Relaxed structures: amorphous SiO2/HfO2 with an oxide layer of 75% Te and 25% Mo

Each slab has the added oxide between SiO2 below and HfO2 above. Learned potentials melted, quenched and relaxed it. DFT then relaxed only its middle, for up to 12 steps.

A slab (Hf24Mo2O114Si24Te6), relaxed in r2SCAN:
170
Lattice="10.5 0 0 0 10.5 0 0 0 30" pbc="T T F"
O 3.003 5.303 5.066
O 2.218 7.992 5.1
O 0.328 6.162 5.299
O 0.389 10.054 5.336
O 3.007 0.001 5.629
O 3.948 2.685 5.62
Si 1.937 6.441 5.604
O 8.006 0.011 5.757
O 5.602 4.932 5.846
O 9.13 8.247 5.825
Si 4.059 4.326 5.912
Si 1.809 9.397 5.862
O 8.254 5.712 6.064
Si 9.46 9.825 6.12
Si 9.542 6.713 6.177
Si 3.913 1.186 6.339
O 5.473 0.71 6.495
Si 6.841 5.403 6.844
Si 6.946 0.243 7.001
O 2.064 6.485 7.229
O 3.537 4.511 7.393
O 1.465 8.93 7.424
O 9.767 10.467 7.61
O 6.519 6.773 7.667
O 10.076 6.903 7.704
O 3.166 1.264 7.784
O 7.048 4.171 7.899
O 6.835 9.361 7.871
O 7.665 1.368 7.952
Si 1.074 7.456 8.065
O 1.261 4.251 8.524
Si 9.141 1.09 8.626
Si 6.793 7.977 8.726
Si 2.832 4.435 8.814
O 5.438 2.09 8.873
O 10.055 2.446 8.862
Si 6.425 3.351 9.15
Si 3.877 1.712 9.209
Si 0.222 3.699 9.618
O 3.201 3.103 9.652
O 3.081 5.743 9.743
O 0.915 7.433 9.683
O 8.09 8.017 9.713
O 5.54 7.817 9.759
O 5.449 4.386 9.936
O 9.012 0.387 10.045
O 10.004 5.081 10.104
O 7.605 3.021 10.241
O 3.754 0.625 10.374
Si 0.166 6.417 10.767
O 0.874 3.125 10.976
Si 2.992 6.04 11.343
Si 5.537 7.362 11.318
Si 8.293 8.135 11.338
Si 5.268 4.523 11.538
Si 9.104 0.44 11.639
O 9.447 7.04 11.621
O 3.926 7.366 11.684
O 6.064 5.901 11.794
O 1.438 6.129 11.775
Si 7.532 2.897 11.874
O 3.744 4.759 12.041
O 6.777 8.195 11.986
O 8.921 9.424 12.076
Te 3.115 0.003 12.207
O 0.019 0.969 12.175
O 7.896 1.355 12.225
O 5.998 3.287 12.291
Si 0.933 2.309 12.351
O 2.438 1.774 12.65
O 8.56 3.892 12.597
O 4.705 0.2 13.052
O 0.359 3.187 13.566
Si 9.442 3.932 13.991
O 2.056 9.847 14.109
O 9.729 5.404 14.524
Te 6.777 10.165 14.553
O 6.579 1.504 14.732
O 3.881 7.823 14.799
O 8.674 10.373 14.883
Te 4.871 2.586 15.072
O 8.679 3.043 15.113
O 1.144 7.295 15.306
Mo 2.41 8.542 15.288
Te 9.927 1.137 15.703
O 3.328 3.804 15.94
O 6.031 3.726 16.026
O 4.502 1.239 16.288
Hf 10.337 5.934 16.343
O 6.355 9.679 16.33
O 0.376 3.698 16.375
O 9.249 7.638 16.617
O 0.108 10.1 16.685
O 1.898 1.597 16.919
O 2.722 9.143 16.976
Hf 7.681 3.242 17.079
Mo 2.001 3.362 17.054
O 8.832 1.554 17.157
O 8.68 5.02 17.31
O 1.552 5.567 17.385
Hf 5.385 0.217 17.85
Te 8.92 9.048 17.759
Te 4.876 6.75 17.881
O 6.374 1.953 18.145
Hf 1.573 10.38 18.29
O 6.24 5.765 18.648
O 3.625 0.656 18.747
O 5.115 8.453 18.691
O 2.455 3.644 18.775
O 10.487 8.993 18.905
O 0.399 1.254 19.025
O 7.911 7.806 19.008
O 10.215 6.44 19.057
O 3.486 6.425 19.159
O 7.805 3.637 19.346
Hf 8.278 5.627 19.252
Hf 1.475 5.46 19.388
O 6.727 10.442 19.52
O 0.201 4.138 20.136
O 2.323 9.444 20.076
Hf 6.972 1.905 20.176
Hf 0.048 2.282 20.637
Hf 3.553 0.602 20.727
Hf 3.583 7.91 20.703
Hf 10.076 7.914 20.683
Hf 6.754 8.663 20.703
O 1.664 6.848 21.014
O 8.71 1.577 21.097
O 5.208 1.695 21.087
O 8.689 6.477 21.123
O 5.364 7.041 21.126
O 8.66 9.175 21.102
O 4.807 9.533 21.071
O 1.79 1.454 21.241
O 3.449 2.762 22.818
O 6.946 2.763 22.815
O 10.447 2.764 22.816
O 3.449 8.01 22.802
O 6.953 8.013 22.801
O 10.456 8.01 22.799
O 3.451 0.235 23.006
O 6.949 0.237 23.01
O 10.452 0.237 23.003
O 3.453 5.48 23.001
O 6.951 5.484 22.994
O 10.451 5.483 22.999
Hf 1.701 1.351 23.297
Hf 5.2 1.352 23.302
Hf 8.701 1.352 23.299
Hf 1.702 6.598 23.282
Hf 5.201 6.599 23.28
Hf 8.701 6.601 23.28
Hf 3.451 4.015 24.4
Hf 6.95 4.019 24.395
Hf 10.449 4.016 24.398
Hf 3.45 9.259 24.39
Hf 6.951 9.261 24.391
Hf 10.453 9.259 24.387
O 1.696 2.717 24.772
O 5.202 2.72 24.775
O 8.698 2.722 24.771
O 1.701 5.16 24.815
O 5.202 5.165 24.816
O 8.698 5.166 24.814
O 1.701 7.962 24.758
O 5.204 7.967 24.753
O 8.703 7.968 24.753
O 1.701 10.404 24.819
O 5.197 10.408 24.825
O 8.704 10.408 24.82

A slab (Hf24Mo2O114Si24Te6), relaxed in r2SCAN:
170
Lattice="10.5 0 0 0 10.5 0 0 0 30" pbc="T T F"
O 2.867 2.865 5.238
O 5.545 3.432 5.205
O 0.218 3.483 5.2
O 0.972 0.906 5.337
O 7.656 1.917 5.274
O 0.403 8.743 5.394
O 8.999 10.304 5.393
O 10.279 6.094 5.511
O 8.203 4.44 5.609
Si 1.363 2.436 5.727
Si 7.058 3.302 5.822
O 2.228 7.192 5.923
Si 0.024 10.211 5.915
Si 9.795 4.607 5.96
Si 7.805 0.562 6.138
Si 4.264 2.882 6.084
Si 0.621 7.326 6.134
O 6.435 10.212 6.134
O 4.045 9.175 6.383
O 4.459 1.349 6.613
Si 3.308 7.849 6.932
Si 5.028 10.358 6.917
O 4.31 6.599 7.222
O 1.403 2.57 7.348
O 4.238 3.925 7.342
O 6.815 3.069 7.392
O 10.083 4.404 7.572
O 0.079 10.281 7.552
O 8.265 0.832 7.683
O 0.199 7.421 7.718
O 2.075 5.135 7.753
Si 3.682 5.298 7.975
Si 1.043 3.939 8.148
O 2.537 8.238 8.321
O 6.353 5.264 8.469
O 5.268 10.115 8.496
Si 9.358 0.05 8.604
Si 6.646 3.711 8.866
Si 1.155 7.779 9.002
O 8.618 9.178 9.127
O 6.35 7.722 9.422
O 4.124 5.727 9.514
Si 5.684 6.242 9.589
O 5.446 3.023 9.749
O 1.072 3.66 9.713
O 9.769 1.009 9.838
O 8.61 6.528 9.816
O 7.952 3.876 9.897
O 1.438 6.534 10.011
Si 7.895 8.021 9.999
O 0.706 8.98 10.017
Si 4.896 10.123 10.023
O 3.956 0.906 10.317
O 4.163 8.802 10.554
Si 7.977 5.305 10.693
O 6.359 10.428 10.727
Si 4.497 2.317 10.883
O 6.366 5.678 10.979
Si 1.524 3.466 11.246
O 3.123 3.09 11.308
Si 9.823 1.188 11.451
Si 1.662 6.468 11.627
O 7.936 8.294 11.595
Si 0.802 9.091 11.655
O 0.436 2.364 11.817
O 1.424 4.907 12.031
O 8.32 1.453 12.072
Si 3.66 8.634 12.109
O 10.324 10.284 12.111
O 5.453 1.986 12.2
O 8.566 5.426 12.219
O 3.113 7.047 12.159
O 0.575 7.561 12.211
O 2.267 9.514 12.22
Te 6.627 0.466 12.524
O 4.797 9.182 13.066
Te 7.592 6.826 13.188
O 9.01 7.617 14.134
O 8.774 10.196 14.629
O 6.663 1.734 14.745
O 7.48 5.604 14.709
O 0.516 1.46 15.295
Te 9.038 1.338 15.444
Te 1.884 0.158 15.604
O 3.933 1.842 15.622
Hf 9.335 8.494 15.829
O 0.698 9.243 15.771
Te 3.274 6.357 15.915
Mo 5.564 2.154 16.086
O 5.1 6.545 16.155
O 5.877 3.872 16.527
Hf 6.912 5.712 16.545
O 0.007 6.889 16.586
O 2.916 4.78 16.894
O 7.895 7.606 16.981
O 8.793 0.41 17.064
O 2.856 7.73 17.122
O 6.107 1 17.332
O 8.521 4.637 17.286
O 1.987 0.542 17.412
Te 10.431 5.43 17.712
Hf 7.647 0.94 18.821
O 4.022 2.528 18.804
O 6.796 5.968 18.827
O 9.632 9.229 18.788
O 9.182 2.432 18.879
Hf 2.934 4.346 18.941
O 6.902 9.49 18.948
O 6.731 2.751 18.971
O 1.562 5.943 18.995
O 4.126 6.062 18.953
O 9.391 6.153 19.117
Hf 7.91 7.74 19.135
O 3.759 9.586 19.091
Hf 2.748 0.952 19.227
Hf 2.83 7.639 19.153
Hf 8.006 4.246 19.369
O 1.552 2.929 19.49
O 1.265 8.451 20.234
O 1.044 0.513 20.277
Hf 10.383 2.345 20.44
Mo 10.307 9.441 20.41
Hf 5.349 9.534 20.422
O 6.376 0.822 20.513
Hf 5.324 2.592 20.466
Hf 5.398 6.028 20.512
O 6.462 7.75 20.629
O 9.132 0.6 20.793
O 3.896 4.274 20.814
O 6.496 4.333 20.817
O 3.902 0.886 20.919
O 9.261 4.017 20.898
O 3.947 7.721 20.896
O 9.061 8.123 20.909
O 5.091 2.507 22.562
O 10.342 2.508 22.564
O 5.093 6.009 22.565
O 10.344 6.008 22.566
O 5.093 9.507 22.565
O 10.343 9.507 22.564
O 2.564 2.506 22.759
O 7.815 2.505 22.758
O 2.564 6.004 22.76
O 7.815 6.004 22.76
O 2.565 9.503 22.76
O 7.814 9.505 22.76
Hf 3.678 0.755 23.047
Hf 8.928 0.755 23.047
Hf 3.678 4.254 23.048
Hf 8.93 4.254 23.048
Hf 3.679 7.754 23.049
Hf 8.929 7.756 23.048
Hf 1.092 2.503 24.148
Hf 6.342 2.503 24.148
Hf 6.343 6.003 24.149
Hf 1.093 9.502 24.149
Hf 6.343 9.503 24.148
Hf 1.092 6.003 24.15
O 5.046 0.758 24.521
O 10.297 0.757 24.521
O 5.047 4.257 24.52
O 10.296 4.257 24.522
O 5.046 7.757 24.523
O 10.296 7.758 24.524
O 2.238 0.753 24.57
O 7.488 0.753 24.571
O 2.238 4.253 24.573
O 7.488 4.253 24.572
O 2.237 7.751 24.573
O 7.487 7.752 24.572

A slab (Hf24Mo2O114Si24Te6), relaxed in r2SCAN:
170
Lattice="10.5 0 0 0 10.5 0 0 0 30" pbc="T T F"
O 1.528 5.65 5.153
O 10.086 7.745 5.252
O 7.409 8.107 5.34
O 4.692 8.739 5.293
O 2.846 0.21 5.401
O 0.362 1.265 5.428
O 2.357 2.89 5.354
O 3.949 4.829 5.777
Si 0.961 7.053 5.834
O 2.122 8.178 5.772
O 8.904 10.155 5.821
Si 1.901 1.433 5.916
Si 2.369 4.428 5.907
Si 8.849 8.543 5.973
Si 3.306 9.261 6
O 8.444 2.309 6.053
O 6.804 4.389 6.066
Si 5.981 8.136 6.104
Si 9.491 1.085 6.273
Si 5.364 5.053 6.547
O 5.612 6.641 6.587
Si 8.04 3.655 6.876
O 9.398 4.539 7.128
O 1.598 4.3 7.363
O 0.579 6.617 7.351
O 6.166 9.104 7.411
O 1.927 1.31 7.548
O 8.875 8.168 7.547
O 3.611 9.394 7.599
O 9.86 1.13 7.86
Si 0.256 5.11 7.866
O 5.057 4.369 7.978
O 7.438 3.297 8.354
Si 4.966 9.235 8.49
Si 0.757 1.27 8.665
Si 6.057 3.721 9.094
Si 8.586 8.18 9.114
O 4.698 7.852 9.34
O 0.687 2.637 9.517
O 0.086 5.35 9.464
O 7.458 7.056 9.475
O 5.521 10.335 9.546
O 8.087 9.643 9.564
O 0.79 0.04 9.73
O 5.295 2.478 9.773
O 9.885 7.799 10.002
O 2.448 8.759 10.238
O 6.456 4.753 10.263
O 3.171 1.102 10.382
Si 6.876 10.221 10.447
O 2.985 6.115 10.502
Si 3.568 7.638 10.495
Si 7.291 6.033 10.735
Si 10.168 6.359 10.7
Si 4.232 2.231 10.962
O 7.384 1.138 11.052
Si 0.448 2.844 11.106
Te 1.94 10.404 11.235
O 3.63 3.699 11.257
O 8.786 5.727 11.283
O 9.35 2.938 11.463
O 1.147 4.239 11.478
Si 2.637 4.904 11.54
O 6.581 9.245 11.688
O 1.007 1.584 11.947
O 4.233 7.991 11.939
O 6.469 6.646 11.973
O 0.583 6.747 12.009
O 4.734 1.685 12.372
Si 5.782 8.037 12.4
Te 8.529 1.588 12.532
O 2.61 5.504 13.048
O 7.261 2.765 13.207
Si 1.228 6.285 13.454
O 5.868 8.218 13.98
Hf 5.575 1.794 14.141
O 6.994 0.352 14.216
O 0.138 5.455 14.378
O 9.891 2.827 14.515
O 1.575 7.339 14.63
O 4.462 0.198 14.845
Te 8.734 4.261 14.952
O 8.364 8.841 15.037
O 10.472 0.133 15.447
Te 6.462 9.422 15.351
O 4.88 2.689 15.777
O 7.613 3.05 15.907
O 2.019 1.868 16.093
Si 9.464 9.448 16.066
Hf 0.588 6.467 16.173
O 5.534 6.573 16.281
Te 0.203 1.791 16.384
Hf 3.866 1.003 16.594
O 9.503 5.087 16.61
O 10.341 8.228 16.64
O 5.974 0.604 16.831
O 1.997 5.244 17.072
O 8.641 10.244 17.201
Hf 6.418 2.518 17.439
O 3.019 10.132 17.796
O 5.539 4.352 17.86
Mo 5.482 6.109 17.893
O 0.37 0.939 18.266
O 4.524 1.881 18.468
O 8.005 3.446 18.516
O 7.349 6.182 18.662
O 3.717 6.253 18.666
O 0.396 6.49 18.66
O 5.534 7.814 18.844
O 0.487 3.975 18.921
Mo 1.891 5.044 18.87
Hf 9.09 5.062 18.936
O 7.202 1.232 19.012
Hf 9.095 0.176 19.126
Hf 1.825 10.347 19.29
Te 5.854 10.167 19.434
O 2.995 3.854 19.534
O 7.624 9.303 19.695
O 10.468 9.334 19.735
O 2.348 8.604 20.207
Hf 4.173 2.43 20.392
Hf 4.024 7.443 20.38
Hf 7.111 7.421 20.386
Hf 0.491 7.545 20.414
Hf 7.672 2.761 20.544
O 5.811 3.45 20.585
O 9.091 6.796 20.597
O 2.521 1.014 20.664
O 8.929 4.263 20.715
O 2.048 6.09 20.674
O 5.55 0.876 20.896
O 9.018 1.147 20.854
O 5.586 6.197 20.918
O 5.472 8.854 20.936
O 0.374 2.136 22.524
O 3.875 2.134 22.526
O 7.377 2.137 22.525
O 0.377 7.384 22.523
O 3.876 7.385 22.521
O 7.375 7.387 22.523
O 0.38 4.858 22.72
O 3.878 4.858 22.721
O 7.378 4.859 22.719
O 0.382 10.109 22.721
O 3.878 10.108 22.721
O 7.378 10.11 22.72
Hf 2.131 0.723 23.011
Hf 5.628 0.723 23.01
Hf 9.13 0.723 23.008
Hf 2.129 5.973 23.008
Hf 5.628 5.973 23.007
Hf 9.129 5.973 23.006
Hf 0.378 3.386 24.109
Hf 3.878 3.388 24.11
Hf 7.379 3.388 24.108
Hf 0.379 8.636 24.108
Hf 3.878 8.635 24.108
Hf 7.377 8.637 24.108
O 2.126 2.095 24.48
O 5.628 2.095 24.48
O 9.129 2.091 24.481
O 2.129 4.536 24.538
O 5.629 4.535 24.535
O 9.128 4.532 24.531
O 2.13 7.344 24.477
O 5.626 7.343 24.478
O 9.127 7.341 24.478
O 2.129 9.785 24.539
O 5.628 9.784 24.536
O 9.129 9.781 24.531

A slab (Hf24Mo2O114Si24Te6), relaxed in r2SCAN:
170
Lattice="10.5 0 0 0 10.5 0 0 0 30" pbc="T T F"
O 2.196 9.582 5.084
O 3.457 1.497 5.223
O 4.907 9.695 5.242
O 2.229 6.995 5.369
O 3.56 4.339 5.466
O 10.252 8.343 5.599
Si 3.481 10.419 5.654
Si 1.383 8.343 5.803
O 7.583 8.795 5.854
Si 2.72 5.62 6.133
Si 3.714 2.834 6.153
Si 6.082 9.27 6.319
O 9.355 0.16 6.439
O 10.402 2.577 6.364
O 1.267 4.969 6.453
Si 9.071 9.065 6.51
O 5.261 2.635 6.673
O 6.335 0.138 7.134
Si 0.986 3.529 7.128
Si 9.438 1.567 7.22
O 2.467 2.821 7.25
O 5.471 8.047 7.183
O 3.37 10.364 7.295
O 7.912 2.169 7.373
O 3.667 6.087 7.379
O 1.453 8.596 7.409
Si 6.341 1.71 7.489
O 9.073 8.654 8.099
Si 4.519 7.212 8.192
Si 2.511 9.425 8.312
O 0.241 3.894 8.501
O 10.253 1.353 8.614
O 9.43 6.233 8.839
O 3.45 8.221 8.903
O 5.83 1.922 9.026
O 5.299 6.474 9.42
Si 9.056 7.705 9.366
O 1.819 10.262 9.474
Si 10.046 4.872 9.568
O 7.535 7.717 9.823
Si 9.894 2.076 10.077
O 3.418 1.645 10.233
O 9.225 3.601 10.231
Si 4.999 1.956 10.406
Si 2.048 0.884 10.63
Si 6.324 6.988 10.568
O 10.059 7.973 10.634
O 0.881 2.008 10.728
O 0.512 5.517 10.722
O 8.821 1.13 10.816
O 5.083 3.423 11.148
O 5.626 0.83 11.37
O 6.89 5.796 11.528
O 5.725 8.164 11.507
Si 10.478 6.761 11.65
O 2.072 0.055 12.015
Te 3.736 4.56 11.97
O 8.012 9.553 12.154
Si 8.601 0.573 12.326
O 9.216 6.174 12.48
Si 6.689 8.768 12.677
O 1.042 7.168 12.803
Si 5.891 0.895 12.976
Si 7.667 6.066 12.957
O 10.007 0.673 13.078
O 7.435 1.392 13.128
O 2.883 3.457 13.175
O 4.802 5.49 13.151
O 7.203 7.51 13.538
O 5.825 9.835 13.526
O 4.729 1.644 13.707
Te 1.22 10.431 13.726
O 7.564 5.076 14.225
O 3.17 9.758 14.214
O 1.772 1.574 14.345
Te 0.776 6.222 14.564
O 2.576 5.929 14.716
Mo 3.452 2.46 14.955
O 4.769 7.709 15.114
O 4.846 3.657 15.188
Hf 4.546 5.662 15.259
Mo 4.293 9.354 15.53
O 0.705 7.775 15.581
Si 7.772 5.383 15.862
O 3.889 1.097 16.11
O 8.864 6.529 16.064
O 9.569 1.713 16.241
O 2.583 3.368 16.165
O 5.945 9.937 16.216
O 6.294 5.808 16.427
O 8.257 3.971 16.545
O 0.37 4.237 16.684
Si 9.677 3.18 16.912
O 3.327 9.196 16.945
O 3.775 5.54 17.105
O 1.284 0.423 17.267
Hf 10.027 7.708 17.321
O 8.742 9.415 17.367
Te 6.148 2.424 17.518
Hf 9.962 0.535 17.875
Hf 2.069 4.561 17.885
Hf 6.699 9.634 17.976
O 1.053 6.401 18.116
Hf 3.021 0.655 18.16
O 7.295 1.122 18.351
O 9.792 2.631 18.478
O 6.284 3.998 18.478
O 4.626 2.062 18.643
Hf 5.251 5.999 18.575
O 2.198 2.582 18.727
O 6.765 7.734 18.656
O 0.325 8.885 18.755
O 9.127 6.671 18.879
O 4.953 10.007 18.914
O 4.122 7.4 19.222
O 3.696 4.798 19.465
O 0.733 4.495 19.633
O 10.442 0.671 19.949
O 2.577 10.376 19.933
Te 0.147 6.258 20.023
Hf 0.518 2.568 20.282
Hf 4.029 3.159 20.362
O 6.431 5.686 20.391
Hf 7.638 7.348 20.506
Hf 4.096 8.895 20.458
Hf 0.718 9.415 20.62
Te 7.652 4.064 20.685
O 8.967 5.646 21.064
O 9.394 8.315 21.067
O 2.325 2.657 21.219
O 9.295 2.901 21.222
O 5.905 3.019 21.15
O 2.27 8.191 21.151
O 5.938 8.272 21.152
O 0.589 4.213 22.8
O 4.088 4.212 22.801
O 7.59 4.214 22.8
O 0.588 9.461 22.782
O 4.085 9.46 22.781
O 7.587 9.461 22.784
O 0.59 1.69 22.991
O 4.093 1.687 22.99
O 7.592 1.69 22.992
O 0.589 6.935 22.983
O 4.09 6.936 22.984
O 7.589 6.935 22.983
Hf 2.342 2.804 23.286
Hf 5.841 2.804 23.287
Hf 9.34 2.806 23.286
Hf 2.34 8.053 23.266
Hf 5.84 8.052 23.266
Hf 9.34 8.051 23.266
Hf 0.591 0.215 24.369
Hf 4.091 0.214 24.369
Hf 7.591 0.215 24.371
Hf 0.589 5.471 24.379
Hf 4.089 5.472 24.38
Hf 7.589 5.472 24.381
O 2.341 9.427 24.735
O 5.838 9.426 24.733
O 9.342 9.425 24.734
O 2.341 1.365 24.806
O 5.843 1.364 24.808
O 9.341 1.364 24.808
O 2.337 4.18 24.755
O 5.839 4.18 24.755
O 9.338 4.18 24.755
O 2.338 6.621 24.799
O 5.839 6.622 24.802
O 9.339 6.621 24.801

A slab (Hf24Mo2O114Si24Te6), relaxed in r2SCAN:
170
Lattice="10.5 0 0 0 10.5 0 0 0 30" pbc="T T F"
O 2.8 1.732 5.072
O 3.78 4.45 5.165
O 2.109 9.531 5.304
O 5.702 6.305 5.42
O 2.849 6.98 5.497
Si 4.111 5.93 5.816
Si 3.501 2.99 5.854
O 8.087 7.658 5.89
Si 2.239 0.499 6.003
Si 1.842 8.138 6.146
O 0.204 7.961 6.202
O 4.866 2.257 6.344
O 8.111 5.045 6.293
Si 7.133 6.383 6.292
O 0.777 1.049 6.429
O 9.102 10.183 6.408
O 8.94 2.442 6.717
Si 9.228 8.556 6.66
Si 9.775 1.052 7.017
O 2.535 3.349 7.119
O 3.264 0.193 7.284
Si 8.142 3.76 7.318
O 4.159 5.885 7.44
O 6.579 3.515 7.596
O 2.259 8.384 7.715
Si 5.511 2.351 7.819
O 6.653 6.576 7.835
O 4.837 8.443 7.848
Si 3.508 9.333 8.178
Si 5.133 6.892 8.283
O 8.918 8.432 8.25
O 6.283 1.079 8.464
O 9.939 0.973 8.637
Si 2.794 3.078 8.688
O 8.663 4.085 8.829
O 4.367 2.756 8.887
O 1.967 1.76 9.146
O 2.303 4.385 9.466
Si 0.474 1.548 9.738
Si 8.412 8.626 9.78
O 3.576 9.617 9.779
O 4.947 6.732 9.862
Si 6.749 0.901 10.021
O 7.719 10.091 10.037
O 0.113 3.037 10.279
Si 7.92 3.905 10.295
O 7.418 7.462 10.349
O 7.457 2.329 10.44
O 6.609 4.862 10.373
Si 1.309 4.087 10.685
O 9.772 8.459 10.665
Si 6.257 6.392 10.771
O 5.423 0.596 10.936
O 0.543 0.526 10.965
O 0.656 5.477 11.135
Si 4.207 10.041 11.236
O 8.752 4.558 11.559
O 2.166 3.386 11.861
O 2.929 0.14 12.089
O 4.815 8.861 12.168
Si 1.323 0.218 12.339
Si 9.997 5.307 12.257
O 5.831 6.509 12.323
Si 9.851 8.382 12.272
O 8.625 1.429 12.832
O 9.838 6.831 12.812
O 8.489 9.044 12.827
O 0.675 9.252 12.791
Si 5.206 7.699 13.264
O 0.088 4.285 13.411
O 0.978 1.379 13.471
Mo 8.022 0.124 13.722
O 6.32 0.28 13.774
Te 1.634 3.191 13.775
O 3.751 7.184 13.913
O 6.23 7.944 14.474
Te 4.751 2.614 14.552
Te 2.139 7.686 14.814
O 3.666 1.262 15.25
O 8.993 10.441 15.255
O 6.372 2.333 15.4
O 2.629 9.306 15.524
O 8.881 3.216 15.635
O 1.241 3.746 15.709
O 4.068 3.997 15.652
O 10.014 5.749 16.224
O 2.469 6.665 16.373
O 5.438 9.371 16.504
Te 6.16 7.641 16.571
O 8.125 7.633 16.55
Mo 9.984 3.86 16.751
O 0.142 8.327 16.808
Hf 3.772 10.47 16.864
Hf 2.722 4.631 17.148
Si 9.581 7.074 17.081
Hf 9.554 0.073 17.179
O 10.383 1.921 17.292
Te 6.742 2.507 17.429
O 7.807 0.992 17.538
O 5.185 1.379 17.607
O 2.768 1.184 18.189
O 1.112 3.968 18.195
O 9.009 4.234 18.195
Hf 1.621 7.671 18.333
O 3.096 9.055 18.357
O 3.95 3.893 18.472
O 6.383 8.075 18.478
O 10.087 6.714 18.629
O 2.686 6.065 18.747
O 8.741 9.485 18.744
O 0.443 10.397 18.668
O 6.401 5.359 19.02
Hf 0.971 1.901 19.176
Hf 4.24 2.022 19.444
O 6.495 2.384 19.438
Te 7.221 9.904 19.847
O 10.033 2.924 20.131
Hf 9.975 4.843 20.131
O 2.416 2.786 20.222
Hf 6.327 7.008 20.171
O 1.334 8.306 20.238
Hf 3.096 4.678 20.395
Hf 10.229 9.601 20.438
Hf 6.437 4.094 20.512
Hf 3.243 9.349 20.501
O 4.755 8.231 20.608
O 4.397 0.462 20.705
O 7.865 8.323 20.709
O 1.165 0.445 20.902
O 8.508 0.414 20.855
O 4.68 3.284 20.946
O 1.234 5.461 20.893
O 8.151 5.508 20.895
O 4.875 5.707 20.966
O 3.002 4.473 22.561
O 6.502 4.471 22.563
O 10.001 4.473 22.565
O 3.002 9.721 22.562
O 6.501 9.722 22.563
O 10 9.723 22.561
O 3.002 1.748 22.758
O 6.502 1.749 22.759
O 10.001 1.75 22.759
O 3.002 6.999 22.76
O 6.503 6.998 22.759
O 10.003 7.001 22.756
Hf 1.251 0.637 23.044
Hf 4.752 0.636 23.046
Hf 8.25 0.638 23.046
Hf 1.251 5.887 23.047
Hf 4.752 5.887 23.047
Hf 8.252 5.886 23.047
Hf 3.002 3.222 24.145
Hf 6.502 3.224 24.147
Hf 10.002 3.223 24.147
Hf 3.002 8.473 24.146
Hf 6.503 8.471 24.146
Hf 10.002 8.472 24.145
O 1.255 4.517 24.519
O 4.748 4.517 24.52
O 8.248 4.519 24.521
O 1.25 9.767 24.517
O 4.751 9.767 24.52
O 8.25 9.767 24.519
O 1.251 2.076 24.57
O 4.752 2.076 24.571
O 8.252 2.078 24.572
O 1.251 7.326 24.571
O 4.753 7.326 24.571
O 8.254 7.326 24.572
